Relaxed structures: Pbam Pb3O4(100) on P42/mnm SnO2(110)

2 cells of Pb3O4(100) on 3 of SnO2(110), with [001] along [1-10]; the film is strained by −2.3% and −2.7% in the plane and +1.5% along its normal. The learned potential PET-MAD placed the film on the substrate, for up to three pairs of terminations. DFT then relaxed up to 6 Å on each side of the interface, with the rest of the substrate held and the rest of the film rigid, and the same atoms of each slab alone.

The strained slab of Pbam Pb3O4(100) alone (56 O and 42 Pb atoms), relaxed in r2SCAN+rVV10:
98
Lattice="0 6.7203 0 -9.6145 0 0 0 0 36" pbc="T T F"
O -4.121 2.703 6.58
O -4.121 6.064 6.58
O -1.237 1.023 6.682
O -1.237 4.383 6.682
Pb -3.169 1.023 7.546
Pb -3.169 4.383 7.546
Pb -6.18 2.704 7.653
Pb -0.202 2.703 7.746
Pb -6.18 6.064 7.653
Pb -0.202 6.063 7.746
O -5.072 1.024 8.692
O -5.072 4.384 8.692
O -2.271 2.703 8.765
O -2.271 6.063 8.765
O -7.089 2.703 9.966
O -7.089 6.063 9.966
O -0.239 1.021 10.07
O -0.239 4.381 10.07
Pb -7.972 1.022 11.096
Pb -4.914 2.705 11.05
Pb -1.424 2.701 11.137
Pb -7.972 4.382 11.096
Pb -4.914 6.065 11.05
Pb -1.424 6.061 11.137
O -6.09 1.026 12.126
O -6.09 4.386 12.126
O -8.846 2.7 12.219
O -8.846 6.06 12.219
O -4.039 2.695 13.414
O -4.039 6.055 13.414
O -1.284 1.022 13.507
O -1.284 4.382 13.507
Pb -3.165 1.021 14.543
Pb -6.222 2.704 14.494
Pb -3.165 4.381 14.543
Pb -6.222 6.064 14.494
Pb -0.11 2.701 14.588
Pb -0.11 6.061 14.588
O -5.046 1.017 15.579
O -5.046 4.377 15.579
O -2.29 2.706 15.675
O -2.29 6.066 15.675
O -7.096 2.711 16.869
O -7.096 6.071 16.869
O -0.236 1.018 16.958
O -0.236 4.379 16.958
Pb -4.916 2.705 17.947
Pb -4.916 6.065 17.947
Pb -7.97 1.024 18
Pb -1.412 2.705 18.04
Pb -7.97 4.384 18
Pb -1.412 6.065 18.04
O -6.09 1.026 19.035
O -6.09 4.386 19.035
O -8.846 2.7 19.129
O -8.846 6.06 19.129
O -4.039 2.695 20.323
O -4.039 6.055 20.323
O -1.284 1.022 20.416
O -1.284 4.382 20.416
Pb -6.222 2.704 21.403
Pb -6.222 6.064 21.403
Pb -3.165 1.021 21.452
Pb -0.11 2.701 21.497
Pb -3.165 4.381 21.452
Pb -0.11 6.061 21.497
O -5.046 1.017 22.488
O -5.046 4.377 22.488
O -2.29 2.706 22.584
O -2.29 6.066 22.584
O -7.096 2.711 23.779
O -7.096 6.071 23.779
O -0.236 1.018 23.867
O -0.236 4.379 23.867
Pb -7.967 1.028 24.893
Pb -4.891 2.706 24.882
Pb -1.424 2.703 24.931
Pb -7.967 4.388 24.893
Pb -4.891 6.066 24.882
Pb -1.424 6.063 24.931
O -6.088 1.025 25.932
O -6.088 4.385 25.932
O -8.85 2.704 26.033
O -8.85 6.064 26.033
O -1.264 1.019 27.297
O -4.054 2.704 27.253
O -1.264 4.38 27.297
O -4.054 6.064 27.253
Pb -6.138 2.706 28.261
Pb -0.129 2.698 28.311
Pb -6.138 6.066 28.261
Pb -0.129 6.059 28.311
Pb -3.16 1.023 28.475
Pb -3.16 4.383 28.475
O -5.112 1.025 29.324
O -5.112 4.385 29.324
O -2.195 2.703 29.422
O -2.195 6.063 29.422
